Relaxed structures from a DFT study of these cases:
- pseudomorphic W on monolayer WSe2
- W (Im-3m)

They can include metastable forms and reference structures, such as a clean host or a free molecule. Learned potentials proposed many of the starting structures, and made any amorphous part.

Whole layers (Se2W2), relaxed in r2SCAN+rVV10:
4
Lattice="3.2994 0 0 1.6497 2.8574 0 0 0 25.3" pbc="T T F"
Se 1.65 0 1.593
W 1.65 1.905 3.229
Se 1.65 1.905 5.774
W 1.65 0 7.387

Whole layers (Se2W2), relaxed in r2SCAN+rVV10:
4
Lattice="3.2994 0 0 1.6497 2.8574 0 0 0 25.3" pbc="T T F"
Se 1.65 0.95 2.004
W 1.65 2.855 3.666
Se 1.65 0.949 5.369
W 1.65 0.96 7.804

Whole layers (Se2W2, net moment 0.4 μB), relaxed in r2SCAN+rVV10:
4
Lattice="3.2994 0 0 1.6497 2.8574 0 0 0 25.3" pbc="T T F"
Se 1.444 0.833 2.061
W 4.743 2.738 3.719
Se 1.443 0.833 5.452
W 4.743 2.738 7.012

Whole layers (Se2W2), relaxed in PBEsol:
4
Lattice="3.2707 0 0 1.6354 2.8325 0 0 0 25.0799" pbc="T T F"
Se 1.635 0.944 1.939
W 0 0 3.606
Se 1.635 0.944 5.359
W 0 0 6.945

Whole layers (Se2W2), relaxed in rev-vdW-DF2:
4
Lattice="3.3045 0 0 1.6523 2.8618 0 0 0 25.3392" pbc="T T F"
Se 1.652 0.954 1.965
W 0 0 3.637
Se 1.652 0.954 5.41
W 0 0 7.013

Whole layers (Se2W3), relaxed in r2SCAN+rVV10:
5
Lattice="3.2994 0 0 1.6497 2.8574 0 0 0 25.3" pbc="T T F"
Se 1.65 0.415 1.679
W 1.65 2.32 3.336
Se 1.65 0.429 5.054
W 3.299 0.8 7.62
W 1.65 1.751 9.182

Whole layers (Se2W3), relaxed in r2SCAN+rVV10:
5
Lattice="3.2994 0 0 1.6497 2.8574 0 0 0 25.3" pbc="T T F"
Se 1.65 0.953 1.792
W 0 0 3.455
Se 1.65 0.953 5.176
W 0 0 7.434
W 3.299 1.905 9.013

Whole layers (Se2W3), relaxed in r2SCAN+rVV10:
5
Lattice="3.2994 0 0 1.6497 2.8574 0 0 0 25.3" pbc="T T F"
Se 1.65 0.954 1.986
W 3.299 0.002 3.65
Se 1.65 0.954 5.331
W 1.65 0.954 8.017
W 3.299 0.001 9.604

Whole layers (Se2W3), relaxed in r2SCAN+rVV10:
5
Lattice="3.2994 0 0 1.6497 2.8574 0 0 0 25.3" pbc="T T F"
Se 1.815 1.05 2.028
W 0.165 0.097 3.692
Se 1.815 1.05 5.371
W 1.814 1.049 8.063
W 3.463 2.001 9.654

Whole layers (Se2W3), relaxed in PBEsol:
5
Lattice="3.2707 0 0 1.6354 2.8325 0 0 0 25.0799" pbc="T T F"
Se 1.634 0.948 1.938
W 3.27 0.003 3.611
Se 1.634 0.947 5.3
W 1.637 0.943 7.967
W 1.637 2.832 9.568

Whole layers (Se2W3), relaxed in rev-vdW-DF2:
5
Lattice="3.3045 0 0 1.6523 2.8618 0 0 0 25.3392" pbc="T T F"
Se 1.652 0.955 1.967
W 3.305 0.001 3.648
Se 1.652 0.955 5.345
W 1.652 0.956 8.053
W 3.305 0.002 9.646

Whole layers (Se2W4), relaxed in r2SCAN+rVV10:
6
Lattice="3.2994 0 0 1.6497 2.8574 0 0 0 25.3" pbc="T T F"
Se 1.65 0.957 1.984
W 3.299 0.004 3.649
Se 1.65 0.956 5.327
W 1.65 0.953 7.906
W 1.65 2.857 9.749
W 3.299 1.903 11.516

Whole layers (Se2W4), relaxed in r2SCAN+rVV10:
6
Lattice="3.2994 0 0 1.6497 2.8574 0 0 0 25.3" pbc="T T F"
Se 1.155 0.667 1.679
W 4.455 2.572 3.343
Se 1.155 0.667 5.021
W 1.154 0.667 7.601
W 2.804 1.619 9.465
W 4.454 2.572 11.233

Whole layers (Se2W4), relaxed in r2SCAN+rVV10:
6
Lattice="3.2994 0 0 1.6497 2.8574 0 0 0 25.3" pbc="T T F"
Se 1.65 1.085 1.958
W 3.299 0.133 3.607
Se 1.65 1.086 5.349
W 3.299 0.133 7.073
W 1.65 1.085 9.137
W 3.299 2.039 10.868

Whole layers (Se2W4), relaxed in r2SCAN+rVV10:
6
Lattice="3.2994 0 0 1.6497 2.8574 0 0 0 25.3" pbc="T T F"
Se 2.337 0.53 1.703
W 2.337 2.435 3.367
Se 2.337 0.53 5.041
W 2.337 0.53 7.619
W 3.987 1.482 9.388
W 2.337 0.53 11.095

Whole layers (Se2W4), relaxed in r2SCAN+rVV10:
6
Lattice="3.2994 0 0 1.6497 2.8574 0 0 0 25.3" pbc="T T F"
Se 1.65 0.688 1.761
W 1.65 2.586 3.42
Se 1.65 0.721 5.151
W 3.299 0.833 7.543
W 1.65 1.79 9.309
W 3.299 0.847 11.029

Whole layers (Se2W4), relaxed in r2SCAN+rVV10:
6
Lattice="3.2994 0 0 1.6497 2.8574 0 0 0 25.3" pbc="T T F"
Se 1.65 0.952 1.926
W 0 0 3.584
Se 1.65 0.952 5.297
W 0 0 7.055
W 3.299 1.905 9.116
W 1.65 0.953 10.845

Whole layers (Se2W4), relaxed in r2SCAN+rVV10:
6
Lattice="3.2994 0 0 1.6497 2.8574 0 0 0 25.3" pbc="T T F"
Se 0.962 0.555 1.674
W 4.261 2.46 3.338
Se 0.962 0.556 5.015
W 0.962 0.556 7.596
W 4.262 2.461 9.356
W 0.963 0.556 11.065

Whole layers (Se2W4), relaxed in PBEsol:
6
Lattice="3.2707 0 0 1.6354 2.8325 0 0 0 25.0799" pbc="T T F"
Se 1.143 0.662 1.665
W 4.414 2.55 3.338
Se 1.143 0.662 5.022
W 1.146 0.66 7.58
W 2.782 1.604 9.375
W 1.147 0.66 11.095

Whole layers (Se2W4), relaxed in rev-vdW-DF2:
6
Lattice="3.3045 0 0 1.6523 2.8618 0 0 0 25.3392" pbc="T T F"
Se 1.157 0.668 1.7
W 4.461 2.576 3.381
Se 1.156 0.668 5.073
W 1.156 0.668 7.664
W 2.809 1.622 9.453
W 1.157 0.668 11.17
